Relaxed crystal structures

Ti2H3 (P42/mcm), relaxed in r2SCAN:
{"group": "P4_2/mcm", "cell": {"a": 4.348, "c": 4.365}, "sites": [["Ti", "4i", 0.2616, 0.2616, 0], ["H", "2b", 0, 0, 0.25], ["H", "4e", 0, 0.5, 0.25]]}

TiRuH (P4/mmm), relaxed in r2SCAN:
{"group": "P4/mmm", "cell": {"a": 2.997, "c": 3.53}, "sites": [["Ti", "1d", 0.5, 0.5, 0.5], ["Ru", "1a", 0, 0, 0], ["H", "1b", 0, 0, 0.5]]}

TiTcH (P4/mmm), relaxed in r2SCAN:
{"group": "P4/mmm", "cell": {"a": 3.118, "c": 3.368}, "sites": [["Ti", "1d", 0.5, 0.5, 0.5], ["Tc", "1a", 0, 0, 0], ["H", "1b", 0, 0, 0.5]]}

Ti2CH3 (P-3m1), relaxed in r2SCAN:
{"group": "P-3m1", "cell": {"a": 3.09, "c": 5.075}, "sites": [["Ti", "2d", "1/3", "2/3", 0.238], ["C", "1a", 0, 0, 0], ["H", "2d", "1/3", "2/3", 0.6288], ["H", "1b", 0, 0, 0.5]]}

TiCH (F-43m), relaxed in r2SCAN:
{"group": "F-43m", "cell": {"a": 4.753}, "sites": [["Ti", "4a", 0, 0, 0], ["C", "4c", 0.25, 0.25, 0.25], ["H", "4d", 0.75, 0.75, 0.75]]}

TiRuH3 (Cmcm), relaxed in r2SCAN:
{"group": "Cmcm", "cell": {"a": 3.496, "b": 10.197, "c": 4.385}, "sites": [["Ti", "4c", 0, 0.1274, 0.25], ["Ru", "4c", 0, 0.4193, 0.25], ["H", "4c", 0, 0.9202, 0.25], ["H", "8f", 0, 0.3035, 0.5212]]}

Ti4C2H3 (P3m1), relaxed in r2SCAN:
{"group": "P3m1", "cell": {"a": 3.081, "c": 10.022}, "sites": [["C", "1a", 0, 0, 0], ["Ti", "1b", "1/3", "2/3", 0.1198], ["H", "1c", "2/3", "1/3", 0.1973], ["H", "1b", "1/3", "2/3", 0.3106], ["Ti", "1c", "2/3", "1/3", 0.3885], ["C", "1a", 0, 0, 0.5059], ["Ti", "1b", "1/3", "2/3", 0.6227], ["H", "1c", "2/3", "1/3", 0.7023], ["Ti", "1c", "2/3", "1/3", 0.8869]]}

Ti2NH2 (P-3m1), relaxed in r2SCAN:
{"group": "P-3m1", "cell": {"a": 3.044, "c": 4.991}, "sites": [["Ti", "2d", "1/3", "2/3", 0.2299], ["N", "1a", 0, 0, 0], ["H", "2d", "1/3", "2/3", 0.6124]]}
